Relaxed structures from a DFT study of Mn substituting for Cu at the coincidence interface of Al-terminated θ-CuAl2(001) with O-terminated α-quartz SiO2(0001)

They can include metastable forms and reference structures, such as a clean host or a free molecule. Learned potentials proposed many of the starting structures, and made any amorphous part.

A periodic cell (Al60Cu30O60Si25), relaxed in r2SCAN with the first 33 atoms held:
175
Lattice="6.0007 6.0007 0 -12.0015 6.0007 0 0.1169 0.6609 22.6178" pbc="T T T"
Al 0.619 3.66 0.053
Al -5.55 5.508 0.087
Al 3.239 3.536 0.199
Al -7.924 4.222 0.271
Cu -5.971 8.107 0.367
Cu 0.267 1.267 0.821
Al 4.254 6.035 0.824
Al -0.19 6.169 0.822
Cu -5.81 2.96 0.87
Al -7.875 6.956 1.012
Cu -3.74 4.125 1.244
Al -4.161 9.247 1.242
Si 0.973 8.276 19.82
Si -8.948 5.575 20.029
Si -3.844 6.82 20.084
Si -0.735 3.488 20.204
Si -7.188 10.127 20.227
O -0.461 8.734 20.315
O -10.153 6.341 20.795
O -2.442 6.659 20.939
O -5.091 6.608 21.023
O 2.003 7.923 21.016
O -8.457 9.69 21.11
O -2.273 10.514 21.092
O 0.512 3.317 21.195
O -2.027 3.926 21.155
Al -1.923 8.589 21.187
O -5.868 10.186 21.176
Cu -9.641 8.009 22.038
Al -5.25 11.638 22.083
Al -3.192 2.905 22.272
Al -2.028 5.475 22.258
Cu 2.129 6.307 22.436
Cu -2.002 7.808 1.072
Cu -9.861 5.68 1.413
Cu -1.125 3.604 1.766
Cu -4.174 6.737 1.757
Cu 1.961 7.061 1.805
Cu -7.128 9.684 1.948
Al -2.203 5.643 2.889
Al 0.873 4.798 2.99
Al -5.185 4.781 3.086
Al -6.093 7.662 3.118
Al -0.165 7.702 3.1
Al -0.221 1.653 3.172
Al -9.215 8.843 3.195
Al -3.145 2.869 3.289
Al 3.867 5.638 3.341
Al -8.033 5.71 3.275
Al -2.973 8.523 3.331
Al -4.995 10.483 3.396
Cu -10.136 6.688 4.136
Cu -7.052 3.695 4.209
Cu -1.045 3.739 4.307
Cu 1.887 6.74 4.271
Cu -4.094 6.643 4.385
Cu -7.092 9.644 4.414
Al -2.007 1.683 5.515
Al 1.004 2.69 5.488
Al -5.004 2.793 5.453
Al -6.086 5.726 5.524
Al -0.084 5.729 5.502
Al -8.075 7.61 5.485
Al -3.138 10.582 5.49
Al -6.163 11.733 5.526
Al 2.83 4.63 5.603
Al -3.036 4.684 5.575
Al -2.036 7.556 5.587
Al -5.071 8.657 5.634
Cu -10.08 6.611 6.649
Cu -1.06 9.663 6.557
Cu 1.962 6.747 6.693
Cu -0.955 3.687 6.769
Cu -7.141 9.646 6.833
Cu -4.068 6.664 6.878
Al -7.927 5.747 7.689
Al -0.16 7.578 7.716
Al -0.014 1.563 7.905
Al -2.93 2.804 7.871
Al -4.954 4.571 7.87
Al 1.083 4.691 7.885
Al 3.954 5.786 7.928
Al -9.161 8.607 7.949
Al -3.136 8.732 7.905
Al -5.129 10.567 7.856
Al -2.002 5.624 8.062
Al -6.102 7.694 8.096
Cu -1.027 9.639 8.852
Cu -10.021 6.363 9.075
Cu 2.038 7.005 9.133
Cu -0.721 3.56 9.335
Cu -7.278 9.787 9.361
Cu -4.038 6.68 9.524
Al -8.513 4.835 10.214
Al -8.188 7.492 10.245
Al -5.96 5.338 10.284
Al 0.318 5.702 10.257
Al -2.11 7.992 10.338
Al 0.464 8.487 10.265
Al -5.563 11.071 10.541
Al 0.99 1.955 10.584
Al -2.432 2.326 10.589
Al -2.197 5.177 10.741
Al 3.184 5.482 10.661
Al -5.701 8.229 10.726
O -5.466 3.854 11.565
O -2.567 9.529 11.551
O -2.927 3.785 11.732
O 1.646 5.287 11.674
O -11.673 6.522 11.704
O -9.503 8.112 11.681
O 3.822 6.912 11.842
O -5.095 9.661 11.764
O -0.79 5.339 11.93
O -7.053 7.816 11.904
Si -4.269 4.047 12.646
Si -3.737 9.474 12.672
Si 5.148 6.773 12.806
Si -8.353 8.075 12.841
Si 0.526 5.426 12.866
O -4.368 5.548 13.226
O -3.636 8.036 13.373
O -0.615 2.142 13.597
O 0.41 6.845 13.622
O -8.333 9.473 13.625
O -3.709 10.649 13.755
O -4.228 3.021 13.871
O 0.817 4.273 13.948
O 5.145 5.56 13.852
O -8.439 6.9 13.941
Si -3.885 6.707 14.246
Si -0.035 3.146 14.727
Si 0.999 7.879 14.71
Si -7.46 10.312 14.683
Si -8.897 5.602 14.777
O -2.519 6.214 14.948
O -7.644 4.761 15.349
O -5.018 7.055 15.339
O -6.282 9.393 15.3
O -1.271 3.879 15.434
O 2.061 7.075 15.599
O -0.16 8.582 15.586
O 0.908 2.373 15.767
O 3.58 4.862 15.836
O -9.872 6.055 15.975
Si -2.014 5.158 16.076
Si -5.721 8.197 16.249
Si -0.926 9.757 16.4
Si 2.679 5.963 16.595
O -3.303 4.516 16.788
Si -10.519 7.282 16.82
O -1.003 5.977 17.031
O -6.923 7.461 17.033
O -5.878 4.615 17.277
O 1.484 5.131 17.308
O -4.643 8.83 17.273
O -2.042 9.07 17.361
O 3.626 6.805 17.575
O 0.265 0.697 17.696
O -9.383 7.975 17.751
Si -4.408 4.647 17.951
Si 0.188 5.708 18.109
Si -3.411 9.257 18.203
Si -7.862 7.802 18.318
Si 4.898 6.81 18.562
O -4.062 6.051 18.684
O -3.529 10.764 18.739
O 0.726 7.043 18.794
O -7.174 9.114 18.949
O -4.269 3.444 18.985
O -0.428 4.677 19.161
O -1.114 2.184 19.373
O -7.867 6.624 19.429
O 4.714 5.613 19.599
O -3.402 8.375 19.613

A periodic cell (Al60Cu29MnO60Si25, net moment 2.8 μB), relaxed in r2SCAN with the first 33 atoms held:
175
Lattice="6.0007 6.0007 0 -12.0015 6.0007 0 0.1169 0.6609 22.6178" pbc="T T T"
Al 0.619 3.66 0.053
Al -5.55 5.508 0.087
Al 3.239 3.536 0.199
Al -7.924 4.222 0.271
Cu -5.971 8.107 0.367
Cu 0.267 1.267 0.821
Al 4.254 6.035 0.824
Al -0.19 6.169 0.822
Cu -5.81 2.96 0.87
Al -7.875 6.956 1.012
Cu -3.74 4.125 1.244
Al -4.161 9.247 1.242
Si 0.973 8.276 19.82
Si -8.948 5.575 20.029
Si -3.844 6.82 20.084
Si -0.735 3.488 20.204
Si -7.188 10.127 20.227
O -0.461 8.734 20.315
O -10.153 6.341 20.795
O -2.442 6.659 20.939
O -5.091 6.608 21.023
O 2.003 7.923 21.016
O -8.457 9.69 21.11
O -2.273 10.514 21.092
O 0.512 3.317 21.195
O -2.027 3.926 21.155
Al -1.923 8.589 21.187
O -5.868 10.186 21.176
Cu -9.641 8.009 22.038
Al -5.25 11.638 22.083
Al -3.192 2.905 22.272
Al -2.028 5.475 22.258
Cu 2.129 6.307 22.436
Cu -2.003 7.806 1.084
Cu -9.874 5.682 1.419
Cu -1.152 3.574 1.741
Cu -4.188 6.738 1.761
Cu 1.939 7.02 1.807
Cu -7.151 9.676 1.951
Al -2.216 5.643 2.876
Al 0.841 4.754 2.968
Al -5.2 4.752 3.092
Al -6.123 7.672 3.102
Al -0.206 7.692 3.105
Al -0.275 1.604 3.16
Al -9.246 8.822 3.212
Al -3.203 2.819 3.256
Al 3.806 5.601 3.333
Al -8.073 5.72 3.286
Al -3.008 8.54 3.338
Al -5.039 10.481 3.393
Cu -7.089 3.696 4.221
Cu -1.117 3.698 4.237
Cu -10.186 6.676 4.154
Cu -4.142 6.653 4.348
Cu 1.831 6.702 4.264
Cu -7.132 9.639 4.421
Al -0.164 5.7 5.41
Al -2.085 1.639 5.486
Al -5.061 2.744 5.457
Al 0.924 2.682 5.474
Al -3.144 4.66 5.486
Al -6.155 5.736 5.493
Al -8.133 7.624 5.504
Al -3.188 10.58 5.502
Al 2.792 4.59 5.606
Al -2.06 7.548 5.58
Al -5.114 8.686 5.611
Al -6.223 11.733 5.562
Cu -1.112 3.668 6.638
Cu -1.108 9.657 6.578
Cu -10.141 6.62 6.66
Cu 1.9 6.675 6.696
Cu -4.137 6.678 6.795
Cu -7.183 9.661 6.865
Al -7.943 5.78 7.654
Al -0.173 7.534 7.729
Al -5.014 4.61 7.836
Al 0.898 4.65 7.779
Al -3.087 2.678 7.855
Al -3.118 8.678 7.926
Al -5.13 10.572 7.877
Al -0.032 1.662 7.992
Al -2.169 5.636 7.959
Al 3.91 5.74 8.007
Al -9.213 8.628 7.996
Al -6.088 7.739 8.067
Cu -0.995 9.562 8.874
Cu -1.107 3.682 9.041
Cu -10.025 6.387 9.082
Mn 1.862 6.736 9.258
Cu -4.113 6.779 9.356
Cu -7.18 9.724 9.419
Al -8.582 4.697 10.106
Al -7.955 7.282 10.079
Al -5.971 5.378 10.264
Al 0.587 8.566 10.313
Al 0.866 4.232 10.403
Al -2.118 7.902 10.426
Al -2.494 2.413 10.598
Al -5.555 11.154 10.608
Al -1.674 5.256 10.867
Al 3.333 5.621 10.919
Al -5.563 8.189 10.853
Al 1.582 1.868 10.967
O -5.34 4.024 11.517
O -2.487 9.536 11.552
O -4.964 9.766 11.722
O -2.751 3.99 11.767
O -0.118 5.038 11.834
O 4.168 7.169 11.795
O -8.791 7.636 11.762
O -11.381 6.548 11.87
O 2.397 5.422 12.407
O -6.281 7.666 12.402
Si -4.141 4.205 12.622
Si -3.648 9.592 12.694
Si -0.632 0.903 12.87
Si 0.935 5.492 13.017
Si -7.743 7.883 12.996
O -4.266 5.693 13.204
O -3.534 8.204 13.48
O 0.413 6.933 13.573
O -8.024 9.364 13.575
O -0.326 2.244 13.667
O -3.599 10.846 13.68
O -4.221 3.131 13.815
O 5.188 5.659 13.865
O -8.032 6.864 14.21
O 0.927 4.454 14.258
Si -3.855 6.834 14.266
Si 1.046 7.957 14.659
Si -7.378 10.36 14.655
Si 0.035 3.271 14.86
Si -8.819 5.636 14.863
O -2.52 6.312 15.009
O -5.027 7.131 15.327
O -1.333 3.919 15.393
O -6.198 9.54 15.42
O -7.77 4.612 15.505
O 2.129 7.136 15.52
O -0.086 8.597 15.617
O 3.548 4.861 15.73
O -9.893 6.165 15.94
O 0.834 2.489 16.005
Si -2.034 5.197 16.081
Si -5.696 8.256 16.278
Si 2.705 5.991 16.512
Si -0.908 9.682 16.49
O -3.327 4.541 16.781
Si -10.517 7.316 16.898
O -1.008 5.967 17.059
O -6.892 7.489 17.052
O -5.895 4.616 17.33
O 1.506 5.193 17.262
O -4.581 8.805 17.311
O 3.688 6.785 17.508
O -1.956 8.944 17.492
O -11.684 6.651 17.79
O -9.355 7.971 17.819
Si -4.409 4.653 17.962
Si 0.212 5.711 18.099
Si -3.361 9.23 18.242
Si -7.826 7.797 18.344
Si 4.902 6.8 18.565
O -4.051 6.062 18.685
O -3.472 10.759 18.722
O 0.734 7.044 18.802
O -4.259 3.452 19
O -7.133 9.109 18.968
O -0.377 4.663 19.16
O -1.133 2.184 19.373
O -7.844 6.623 19.463
O 4.67 5.616 19.615
O -3.412 8.392 19.675

A periodic cell (Al60Cu29MnO60Si25, net moment 1.8 μB), relaxed in r2SCAN with the first 33 atoms held:
175
Lattice="6.0007 6.0007 0 -12.0015 6.0007 0 0.1169 0.6609 22.6178" pbc="T T T"
Al 0.619 3.66 0.053
Al -5.55 5.508 0.087
Al 3.239 3.536 0.199
Al -7.924 4.222 0.271
Cu -5.971 8.107 0.367
Cu 0.267 1.267 0.821
Al 4.254 6.035 0.824
Al -0.19 6.169 0.822
Cu -5.81 2.96 0.87
Al -7.875 6.956 1.012
Cu -3.74 4.125 1.244
Al -4.161 9.247 1.242
Si 0.973 8.276 19.82
Si -8.948 5.575 20.029
Si -3.844 6.82 20.084
Si -0.735 3.488 20.204
Si -7.188 10.127 20.227
O -0.461 8.734 20.315
O -10.153 6.341 20.795
O -2.442 6.659 20.939
O -5.091 6.608 21.023
O 2.003 7.923 21.016
O -8.457 9.69 21.11
O -2.273 10.514 21.092
O 0.512 3.317 21.195
O -2.027 3.926 21.155
Al -1.923 8.589 21.187
O -5.868 10.186 21.176
Cu -9.641 8.009 22.038
Al -5.25 11.638 22.083
Al -3.192 2.905 22.272
Al -2.028 5.475 22.258
Cu 2.129 6.307 22.436
Cu -2.004 7.808 1.081
Cu -9.872 5.676 1.401
Cu -4.195 6.749 1.747
Cu -1.142 3.605 1.758
Cu 1.942 7.034 1.806
Cu -7.168 9.667 1.978
Al -2.232 5.663 2.873
Al 0.848 4.791 2.99
Al -5.205 4.765 3.073
Al -6.121 7.675 3.117
Al -0.201 7.693 3.106
Al -0.256 1.635 3.167
Al -3.193 2.834 3.265
Al 2.744 2.841 3.261
Al 3.824 5.618 3.349
Al -8.081 5.728 3.281
Al -3.011 8.544 3.334
Al -5.04 10.493 3.391
Cu -7.086 3.703 4.192
Cu -10.178 6.687 4.179
Cu -1.109 3.738 4.252
Cu -4.146 6.663 4.335
Cu 1.845 6.715 4.28
Cu -7.132 9.649 4.452
Al -2.06 1.65 5.487
Al 0.937 2.686 5.505
Al -5.063 2.757 5.451
Al -3.173 4.665 5.476
Al -6.158 5.746 5.466
Al -0.145 5.741 5.461
Al -3.184 10.615 5.493
Al 2.775 4.604 5.645
Al -8.132 7.621 5.553
Al -2.079 7.552 5.572
Al -5.084 8.711 5.622
Al -6.198 11.747 5.564
Cu -1.122 9.658 6.537
Cu -1.084 3.692 6.628
Cu -10.126 6.63 6.703
Cu 1.927 6.698 6.729
Cu -4.151 6.691 6.794
Cu -7.199 9.667 6.885
Al -7.909 5.729 7.716
Al -0.138 7.523 7.741
Al -3.123 2.775 7.774
Al -5.069 4.667 7.835
Al 0.894 4.731 7.904
Al -2.213 5.662 7.937
Al -3.14 8.679 7.946
Al -5.157 10.598 7.887
Al -0.04 1.691 8.016
Al 3.964 5.79 7.979
Al -6.062 7.773 8.098
Al -9.235 8.648 8.053
Mn -0.99 9.496 8.835
Cu -1.181 3.73 9.005
Cu -10.026 6.378 9.118
Cu 2.039 6.879 9.222
Cu -4.114 6.758 9.392
Cu -7.215 9.743 9.435
Al -8.542 4.66 10.138
Al -7.962 7.3 10.094
Al -5.977 5.29 10.265
Al 0.614 8.587 10.27
Al -2.094 7.964 10.431
Al 0.677 4.002 10.456
Al -2.422 2.462 10.587
Al -5.537 11.087 10.625
Al -1.757 5.316 10.848
Al 3.365 5.546 10.78
Al -5.569 8.099 10.9
Al -10.433 7.756 11.042
O -5.291 3.956 11.569
O -2.498 9.544 11.629
O 4.134 7.112 11.725
O -4.99 9.704 11.744
O -2.723 3.966 11.783
O -0.178 5.03 11.783
O -8.798 7.599 11.798
O -11.419 6.455 11.921
O 2.337 5.313 12.186
O -6.29 7.622 12.463
Si -4.105 4.162 12.663
Si -3.682 9.566 12.736
Si -0.703 0.858 12.857
Si 0.934 5.448 12.921
Si -7.757 7.842 13.037
O -4.245 5.649 13.242
O 0.491 6.902 13.506
O -3.558 8.178 13.518
O -0.424 2.219 13.637
O -8.057 9.325 13.604
O -3.669 10.818 13.73
O -4.147 3.087 13.859
O 5.081 5.645 13.88
O 0.949 4.392 14.149
O -8.066 6.827 14.245
Si -3.849 6.802 14.295
Si 1.077 7.902 14.647
Si -7.398 10.317 14.679
Si 0.047 3.238 14.804
Si -8.835 5.584 14.889
O -2.498 6.3 15.024
O -1.27 3.929 15.405
O -5.018 7.085 15.365
O -6.184 9.508 15.402
O -7.758 4.55 15.47
O 2.127 7.051 15.515
O -0.078 8.536 15.588
O 3.551 4.786 15.792
O 0.885 2.433 15.907
O -9.87 6.099 16.006
Si -2 5.191 16.093
Si -5.684 8.237 16.285
Si 2.709 5.939 16.538
Si -0.887 9.635 16.463
O -3.279 4.519 16.803
Si -10.504 7.305 16.885
O -0.987 5.98 17.066
O -6.887 7.485 17.061
O -5.86 4.579 17.278
O 1.507 5.153 17.293
O -4.566 8.806 17.303
O 3.683 6.769 17.513
O -1.936 8.931 17.491
O -11.691 6.683 17.78
O -9.356 7.986 17.806
Si -4.392 4.645 17.955
Si 0.219 5.708 18.114
Si -3.344 9.225 18.236
Si -7.831 7.803 18.343
Si 4.9 6.804 18.566
O -4.061 6.06 18.682
O -3.46 10.753 18.721
O 0.75 7.045 18.8
O -4.26 3.455 19.006
O -7.137 9.116 18.963
O -0.388 4.674 19.173
O -1.143 2.19 19.369
O -7.852 6.632 19.463
O 4.683 5.62 19.618
O -3.406 8.389 19.67

A slab (Al60Cu29MnO60Si25, net moment 4 μB), relaxed in r2SCAN with the first 33 atoms held:
175
Lattice="6.0007 6.0007 0 -12.0015 6.0007 0 0 0 34.44" pbc="T T F"
Si 0.973 8.276 14.96
Si -8.948 5.575 15.169
Si -3.844 6.82 15.224
Si -0.735 3.488 15.343
Si -7.188 10.127 15.366
O -0.461 8.734 15.455
O -10.153 6.341 15.935
O -2.442 6.659 16.078
O 3.544 3.689 16.25
O -8.274 4.513 16.232
O -5.091 6.608 16.162
O 2.003 7.923 16.155
O 0.512 3.317 16.334
O -2.027 3.926 16.295
Al -1.923 8.589 16.326
O -5.868 10.186 16.315
Al -11.251 5.637 17.222
Cu -9.641 8.009 17.177
Al -3.192 2.905 17.411
Al -2.028 5.475 17.397
Cu 2.129 6.307 17.576
Al 0.736 4.32 17.81
Al -5.433 6.169 17.845
Al 3.356 4.197 17.956
Al -7.807 4.883 18.028
Cu -5.854 8.768 18.124
Cu 0.384 1.928 18.578
Cu -5.693 3.621 18.627
Al 4.371 6.695 18.581
Al -0.073 6.829 18.58
Al -7.758 7.617 18.769
Cu -3.624 4.786 19.001
Al -4.044 9.908 18.999
O -8.613 7.804 6.536
O -3.508 9.715 6.499
O -0.246 0.691 6.579
O -3.261 3.977 6.57
O 1.537 5.704 6.676
O -10.895 6.525 7.42
O -6.272 7.829 7.605
O -2.167 4.124 7.748
O 2.664 5.833 7.821
Si -4.079 9.252 7.904
Si -7.913 7.769 7.986
Si -3.748 4.03 8.112
O -5.756 9.099 8.079
Si -0.337 0.581 8.189
Si 1.137 5.421 8.217
O -3.462 7.803 8.327
O -4.452 5.329 8.739
O -4.347 2.747 8.837
O 0.853 3.963 8.791
O -8.242 6.421 8.814
O 5.2 5.303 8.986
O -8.243 9 8.992
O -0.69 1.846 9.105
O 0.287 6.513 9.059
O -3.822 10.293 9.145
Si -3.896 6.704 9.4
Si -0.031 3.113 9.839
Si -7.516 10.152 9.836
Si -8.955 5.436 9.857
Si 0.895 7.781 9.875
O -2.596 6.332 10.291
O -1.212 4.041 10.405
O -5.057 7.264 10.376
O -7.796 4.747 10.749
O 3.325 4.901 10.687
O -0.261 8.588 10.65
O -9.935 6.251 10.876
O 1.952 7.188 10.94
O -6.462 9.518 10.896
O 0.88 2.592 11.073
Si -1.938 5.21 11.225
Si -5.687 8.237 11.476
Si -6.908 3.724 11.588
Si 2.694 5.967 11.694
Si -10.466 7.372 11.904
O -3.106 4.444 12.047
O -0.884 5.974 12.181
O -5.739 4.554 12.346
O -6.722 7.331 12.34
O -4.511 8.785 12.451
O 1.606 5.119 12.569
O 3.807 6.693 12.605
O -1.877 9.013 12.703
O -9.251 7.946 12.829
O 0.416 0.739 12.907
Si -4.313 4.619 13.085
Si 0.268 5.69 13.271
Si -3.317 9.238 13.383
Si -7.779 7.762 13.475
Si -1.005 0.797 13.673
O -4.027 6.045 13.836
O -9.486 4.76 13.883
O 0.762 7.033 13.977
O -7.145 9.104 14.12
O -4.252 3.468 14.193
O -0.4 4.701 14.351
O -1.114 2.177 14.515
O -7.861 6.651 14.663
O 4.764 5.63 14.765
O -3.393 8.396 14.838
Cu -1.887 8.472 18.867
Cu -9.754 6.348 19.202
Cu -1.04 4.264 19.506
Cu -4.087 7.394 19.548
Cu 2.032 7.706 19.579
Cu -7.021 10.348 19.692
Al -2.122 6.304 20.635
Al 0.946 5.422 20.743
Al -0.198 2.28 20.893
Al 2.867 3.496 20.917
Al -5.133 5.416 20.864
Al -6.014 8.329 20.852
Al -0.114 8.399 20.877
Al -3.115 3.512 21.034
Al 3.894 6.283 21.066
Al -7.95 6.361 21.072
Al -2.881 9.206 21.115
Al -4.891 11.143 21.154
Cu -10.084 7.365 21.873
Cu -1.021 4.386 22.006
Cu 1.91 7.394 22.017
Cu -6.997 4.361 22.114
Cu -4.044 7.313 22.123
Cu -7.016 10.305 22.121
Al -1.994 2.316 23.25
Al 1.002 3.379 23.186
Al -0.086 6.389 23.221
Al -8.03 8.281 23.232
Al -0.099 0.393 23.262
Al -4.982 3.441 23.301
Al 2.89 5.249 23.315
Al -9.078 5.27 23.327
Al -3.036 5.337 23.259
Al -6.074 6.391 23.343
Al -4.988 9.341 23.346
Al -1.972 8.279 23.414
Cu -1.031 4.355 24.434
Cu -10.066 7.343 24.398
Cu 1.978 7.331 24.402
Cu -7.025 10.298 24.508
Cu -7.031 4.348 24.554
Cu -4.036 7.324 24.554
Al -0.092 2.294 25.585
Al -3.086 3.381 25.591
Al 2.908 3.364 25.609
Al 1.01 5.286 25.579
Al -8.014 6.421 25.631
Al 4.025 6.382 25.61
Al -0.054 8.274 25.628
Al -4.987 11.306 25.639
Al -1.999 6.354 25.717
Al -5.002 5.298 25.753
Al -6.054 8.29 25.766
Al -3.084 9.368 25.767
Cu 2.002 7.313 26.83
Cu -1.032 4.314 26.905
Cu -10.086 7.358 26.875
Cu -7.035 4.331 27
Cu -7.042 10.351 26.959
Mn -4.015 7.311 27.09
Al -0.13 0.426 27.891
Al -2.007 2.294 27.895
Al 1.04 3.431 27.853
Al -3.191 5.099 27.942
Al 2.88 5.274 27.858
Al -8.091 8.316 27.933
Al -5.061 3.196 28.005
Al -9.045 5.412 27.975
Al 0.069 6.294 27.953
Al -6.191 6.481 27.972
Al -1.836 8.156 27.954
Al -4.89 9.5 27.966

A slab (Al60Cu29MnO60Si25, net moment 4 μB), relaxed in r2SCAN with the first 33 atoms held:
175
Lattice="6.0007 6.0007 0 -12.0015 6.0007 0 0 0 34.44" pbc="T T F"
Si 0.973 8.276 14.96
Si -8.948 5.575 15.169
Si -3.844 6.82 15.224
Si -0.735 3.488 15.343
Si -7.188 10.127 15.366
O -0.461 8.734 15.455
O -10.153 6.341 15.935
O -2.442 6.659 16.078
O 3.544 3.689 16.25
O -8.274 4.513 16.232
O -5.091 6.608 16.162
O 2.003 7.923 16.155
O 0.512 3.317 16.334
O -2.027 3.926 16.295
Al -1.923 8.589 16.326
O -5.868 10.186 16.315
Al -11.251 5.637 17.222
Cu -9.641 8.009 17.177
Al -3.192 2.905 17.411
Al -2.028 5.475 17.397
Cu 2.129 6.307 17.576
Al 0.736 4.32 17.81
Al -5.433 6.169 17.845
Al 3.356 4.197 17.956
Al -7.807 4.883 18.028
Cu -5.854 8.768 18.124
Cu 0.384 1.928 18.578
Cu -5.693 3.621 18.627
Al 4.371 6.695 18.581
Al -0.073 6.829 18.58
Al -7.758 7.617 18.769
Cu -3.624 4.786 19.001
Al -4.044 9.908 18.999
O -8.608 7.802 6.537
O -3.499 9.714 6.499
O -0.249 0.685 6.575
O -3.267 3.976 6.568
O 1.536 5.706 6.67
O -10.896 6.517 7.414
O -6.265 7.831 7.609
O -2.168 4.128 7.742
O 2.666 5.835 7.814
Si -4.074 9.255 7.904
Si -7.907 7.769 7.986
Si -3.749 4.033 8.112
O -5.752 9.105 8.075
Si -0.336 0.58 8.186
Si 1.138 5.426 8.213
O -3.459 7.806 8.33
O -4.453 5.332 8.737
O -4.341 2.75 8.844
O 0.855 3.968 8.79
O -8.237 6.422 8.814
O 5.199 5.307 8.99
O -8.239 9 8.993
O -0.685 1.85 9.097
O 0.289 6.519 9.053
O -3.819 10.296 9.144
Si -3.896 6.705 9.4
Si -0.029 3.115 9.836
Si -7.514 10.153 9.838
Si -8.952 5.439 9.857
Si 0.896 7.783 9.875
O -2.597 6.332 10.292
O -1.212 4.041 10.402
O -5.058 7.265 10.376
O -0.262 8.588 10.65
O 3.324 4.898 10.69
O -7.794 4.75 10.751
O -9.932 6.254 10.875
O 1.948 7.184 10.942
O -6.459 9.52 10.896
O 0.881 2.594 11.071
Si -1.938 5.21 11.224
Si -5.687 8.238 11.476
Si -6.907 3.725 11.588
Si 2.693 5.965 11.697
Si -10.466 7.374 11.902
O -3.103 4.442 12.048
O -0.882 5.973 12.18
O -5.737 4.554 12.346
O -6.723 7.332 12.34
O -4.51 8.784 12.452
O 1.607 5.116 12.573
O 3.805 6.693 12.606
O -1.877 9.014 12.703
O -9.252 7.948 12.829
O 0.415 0.741 12.904
Si -4.311 4.619 13.086
Si 0.268 5.689 13.272
Si -3.317 9.238 13.384
Si -7.78 7.762 13.474
Si -1.005 0.797 13.672
O -4.025 6.044 13.836
O -9.487 4.76 13.883
O 0.761 7.034 13.977
O -7.145 9.104 14.12
O -4.252 3.468 14.194
O -0.401 4.702 14.352
O -1.113 2.177 14.515
O -7.861 6.65 14.662
O 4.766 5.63 14.764
O -3.393 8.397 14.839
Cu -1.885 8.472 18.87
Cu -9.749 6.34 19.171
Cu -1.03 4.268 19.512
Cu -4.096 7.405 19.544
Cu 2.044 7.701 19.581
Cu -7.021 10.359 19.7
Al -2.116 6.314 20.62
Al 0.964 5.43 20.746
Al -0.151 2.303 20.908
Al 2.887 3.494 20.943
Al -5.123 5.414 20.867
Al -6.025 8.34 20.862
Al -0.107 8.406 20.878
Al -3.094 3.518 21.029
Al 3.937 6.31 21.084
Al -7.968 6.382 21.075
Al -2.881 9.232 21.115
Al -4.893 11.181 21.151
Cu -1.006 4.401 22.009
Cu -10.069 7.378 21.959
Cu 1.932 7.408 22.013
Cu -6.997 4.381 22.111
Cu -4.043 7.327 22.09
Cu -7.003 10.324 22.135
Al 1.016 3.382 23.226
Al -3.024 5.341 23.24
Al -0.068 6.406 23.209
Al -0.075 0.409 23.3
Al -1.969 2.325 23.261
Al -4.984 3.457 23.281
Al -9.063 5.323 23.349
Al 2.892 5.271 23.329
Al -6.084 6.418 23.333
Al -8.026 8.31 23.27
Al -4.966 9.387 23.346
Al -1.949 8.302 23.395
Cu -0.992 4.352 24.436
Cu 1.968 7.38 24.393
Cu -4.012 7.336 24.497
Cu -10.043 7.359 24.493
Cu -7.026 10.335 24.528
Cu -7.037 4.381 24.552
Al -3.055 3.425 25.582
Al 1.037 5.342 25.587
Al -1.941 6.38 25.628
Al 4.01 6.411 25.604
Al -0.061 8.3 25.624
Al -0.045 2.326 25.683
Al 2.925 3.377 25.703
Al -4.981 5.297 25.672
Al -6.068 8.294 25.676
Al -3.092 9.393 25.729
Al -4.998 11.341 25.716
Al -8.031 6.407 25.757
Cu 1.978 7.393 26.816
Cu -1 4.361 26.912
Cu -7.049 4.332 27.023
Cu -3.975 7.326 26.952
Cu -7.047 10.371 26.968
Mn -10.061 7.393 27.052
Al -2.049 2.346 27.906
Al -4.948 3.4 27.89
Al 1.159 3.57 27.936
Al -3.095 5.217 27.868
Al -6.063 6.443 27.933
Al -1.782 8.111 27.868
Al -0.16 0.464 27.959
Al -9.258 5.2 27.955
Al 3.028 5.531 28.01
Al 0.131 6.271 28.008
Al -7.955 8.289 27.979
Al -5.091 9.265 28.032
